Relaxed surfaces of LiNCO (R3m)

Miller indices refer to the conventional cell with roughly a = 3.2 Å, c = 14.3 Å. A slab's termination, or an adsorbate's site, needn't be the most stable one. Unless it was free, the lattice is the bulk crystal's, which may come from another functional.

A (01-12) slab (6 C, 6 Li, 6 N and 6 O atoms), relaxed in r2SCAN with the first 8 atoms held:
24
Lattice="3.2356 0 0 0 5.1034 0 0 0 27.9752" pbc="T T F"
N 0 3.461 12.245
Li 1.618 2.135 12.728
C 0 4.562 12.678
O 0 0.587 13.122
N 1.618 2.435 14.853
Li 0 1.11 15.335
C 1.618 3.536 15.286
O 1.618 4.665 15.73
N 0 0.481 7.148
C 0 1.611 7.485
Li 1.618 4.335 7.585
O 0 2.776 7.857
N 1.618 4.504 9.72
Li 0 3.178 10.008
C 1.618 0.517 10.106
O 1.618 1.66 10.515
N 0 1.322 17.539
Li 1.618 5.086 17.829
C 0 2.458 17.861
O 0 3.625 18.197
N 1.618 0.113 20.216
Li 0 3.906 20.254
C 1.618 1.28 20.422
O 1.618 2.474 20.609

A (11-20) slab (7 C, 7 Li, 7 N and 7 O atoms), relaxed in r2SCAN with the first 12 atoms held:
28
Lattice="5.1034 0 0 -2.0514 5.2153 0 0 0 23.7668" pbc="T T F"
Li 0.109 0.043 10.266
N 0.409 2.168 10.266
C 1.51 2.601 10.266
O 2.638 3.045 10.266
O 3.664 0.438 11.883
Li -0.917 2.651 11.883
N -0.617 4.776 11.883
C 0.484 5.209 11.883
Li 0.109 0.043 13.501
N 0.409 2.168 13.501
C 1.51 2.601 13.501
O 2.638 3.045 13.501
O 2.001 3.701 6.647
C 1.16 2.85 6.807
N 0.329 2.022 6.989
Li 4.953 0.106 7.225
C 2.391 0.027 8.619
Li -0.85 2.595 8.635
N -0.718 4.713 8.562
O 3.475 0.561 8.699
C 2.391 0.027 15.148
O 3.475 0.561 15.068
Li -0.85 2.595 15.132
N -0.718 4.713 15.205
Li 4.953 0.106 16.542
N 0.329 2.022 16.778
C 1.16 2.85 16.96
O 2.001 3.701 17.119

A (11-26) slab (8 C, 8 Li, 8 N and 8 O atoms), relaxed in r2SCAN with the first 11 atoms held:
32
Lattice="5.6042 0 0 1.8681 5.7467 0 0 0 24.7681" pbc="T T F"
Li 4.67 1.289 10.446
N 2.802 2.162 11.041
O 5.604 5.054 11.053
C 2.802 3.14 11.707
Li 1.868 0.378 11.783
N 5.604 1.252 12.378
O 2.802 4.143 12.39
C 5.604 2.229 13.044
Li 6.538 5.214 13.12
N 2.802 0.341 13.715
O 5.604 3.232 13.727
N 5.18 4.909 7.268
C 3.483 0.225 7.733
Li 4.341 3.245 7.926
O 3.644 1.334 8.256
N 2.569 3.993 8.643
Li 1.888 2.164 9.128
C 2.682 5.038 9.165
O 0.926 0.366 9.743
N 5.515 3.03 9.771
C 5.56 4.03 10.391
Li 3.703 4.27 14.244
C 2.884 1.339 14.34
O 2.974 2.372 14.974
N 1.911 5.048 15.138
Li 6.464 3.357 15.531
C 0.168 0.375 15.618
O 5.88 1.481 16.094
Li 4.1 2.256 16.692
N 4.812 4.089 16.657
C 4.989 5.21 17.012
O 3.31 0.6 17.352
